Relaxed structures: Imm2 Cu2GeTe3(010) on P63mc CdS(11-20)

6 cells of Cu2GeTe3(010) on 3 of CdS(11-20), with [10-1] along [1-100]; the film is strained by −0.4% and −3.2% in the plane and +1.4% along its normal. The learned potential PET-MAD placed the film on the substrate, for up to three pairs of terminations. DFT then relaxed up to 6 Å on each side of the interface, with the rest of the substrate held and the rest of the film rigid, and the same atoms of each slab alone.

The strained slab of Imm2 Cu2GeTe3(010) alone (24 Cu, 12 Ge and 36 Te atoms), relaxed in r2SCAN+rVV10:
72
Lattice="0 7.1867 0 -20.2823 0 0 0 0 25.6" pbc="T T F"
Te -19.204 1.87 7.293
Te -9.063 1.87 7.293
Te -12.443 4.266 7.293
Te -2.302 4.266 7.293
Te -15.824 6.661 7.293
Te -5.682 6.661 7.293
Cu -16.825 1.645 7.996
Cu -6.683 1.645 7.996
Cu -20.205 4.04 7.997
Cu -10.064 4.04 7.996
Cu -13.444 6.436 7.996
Cu -3.303 6.436 7.997
Ge -19.869 0.9 9.574
Ge -9.727 0.9 9.574
Ge -13.107 3.295 9.574
Ge -2.966 3.296 9.574
Ge -16.488 5.691 9.574
Ge -6.347 5.691 9.573
Te -12.391 0.715 9.682
Te -2.249 0.715 9.682
Te -15.771 3.11 9.682
Te -5.63 3.11 9.682
Te -19.151 5.506 9.682
Te -9.01 5.506 9.682
Te -19.103 2.013 11.809
Cu -16.593 1.969 11.782
Te -8.961 2.013 11.809
Cu -6.452 1.969 11.782
Cu -19.974 4.365 11.782
Te -12.342 4.408 11.809
Cu -9.832 4.365 11.782
Te -2.201 4.408 11.809
Te -15.722 6.804 11.809
Cu -13.213 6.76 11.783
Te -5.581 6.803 11.809
Cu -3.072 6.76 11.782
Te -12.334 0.818 13.806
Te -2.193 0.818 13.806
Te -15.715 3.214 13.806
Te -5.573 3.214 13.806
Te -19.095 5.609 13.806
Te -8.954 5.609 13.806
Cu -19.961 0.783 13.857
Cu -9.82 0.783 13.857
Cu -13.2 3.178 13.857
Cu -3.059 3.178 13.857
Cu -16.581 5.574 13.857
Cu -6.44 5.574 13.857
Te -19.145 1.931 15.961
Te -9.004 1.931 15.961
Ge -16.482 2.108 16.043
Ge -6.34 2.108 16.043
Te -12.384 4.327 15.961
Te -2.243 4.327 15.961
Ge -19.862 4.504 16.043
Ge -9.721 4.504 16.043
Te -15.765 6.722 15.961
Te -5.623 6.722 15.961
Ge -13.101 6.9 16.043
Ge -2.96 6.9 16.043
Cu -20.201 0.435 17.637
Cu -10.06 0.435 17.637
Cu -13.441 2.83 17.637
Cu -3.3 2.83 17.637
Cu -16.821 5.226 17.637
Cu -6.68 5.226 17.637
Te -12.446 0.653 18.341
Te -2.305 0.653 18.341
Te -15.827 3.049 18.341
Te -5.686 3.049 18.341
Te -19.207 5.445 18.341
Te -9.066 5.445 18.341
